Relaxed point defects in CsZn3I7 (P3m1)

Each is one defect in a periodic cell, named by the atoms that it adds and removes. Nearby atoms may have rearranged, and its site needn't be the most stable one. Unless it was free, the lattice is the bulk crystal's, which may come from another functional.

Te in place of one I atom (Cs5I34TeZn15, atomic moments summing to 0.7 μB), relaxed in r2SCAN+rVV10:
55
Lattice="4.1647 -7.2135 7.0711 12.4941 7.2135 0 0 14.427 7.0711" pbc="T T T"
I 6.2 3.572 0.069
Zn 0.02 2.214 1.084
Zn 6.363 5.988 1.145
Zn 10.592 6.089 1.098
Cs 4.131 2.399 3.505
Cs 8.397 9.584 3.487
I 2.104 -1.204 3.606
Cs 12.503 2.45 3.571
I 6.246 6.043 3.647
I 10.415 5.995 3.617
I 4.156 9.645 3.639
I 12.511 9.646 3.604
I 10.395 13.235 3.635
I 6.244 -1.226 3.663
I 8.302 2.383 3.668
I 2.089 6.043 3.66
I 4.177 7.205 7.03
I 12.51 7.213 7.029
I 6.312 -3.622 7.132
I 8.344 -0.001 7.057
I 12.517 0.047 7.118
I 4.18 0.075 7.137
I 2.136 3.572 7.112
I 6.198 3.578 7.115
I 10.476 3.581 7.13
I 14.547 3.578 7.111
I 8.352 7.263 7.1
I 2.046 10.793 7.139
I 6.324 10.782 7.112
I 10.366 10.784 7.118
I 8.333 14.427 7.058
I 4.184 14.466 7.145
I 12.493 14.474 7.125
I 10.474 17.981 7.148
Zn 1.928 13.323 8.146
Zn 6.188 -1.263 8.241
Zn 8.339 2.467 8.214
Zn 14.661 5.941 8.205
Zn 6.321 5.982 8.204
Zn 10.376 5.985 8.235
Zn 4.166 9.709 8.202
Zn 12.498 9.673 8.219
Zn 6.178 13.179 8.237
Zn 10.463 13.188 8.224
Zn 14.521 13.185 8.224
Zn 8.356 16.928 8.245
Cs 4.157 2.437 10.675
I 6.26 6.036 10.699
I 10.408 6.036 10.722
I 4.175 9.622 10.696
Cs 8.319 9.625 10.677
I 12.499 9.623 10.714
I 10.407 13.224 10.723
I 14.571 13.23 10.705
Te 4.167 7.21 13.918
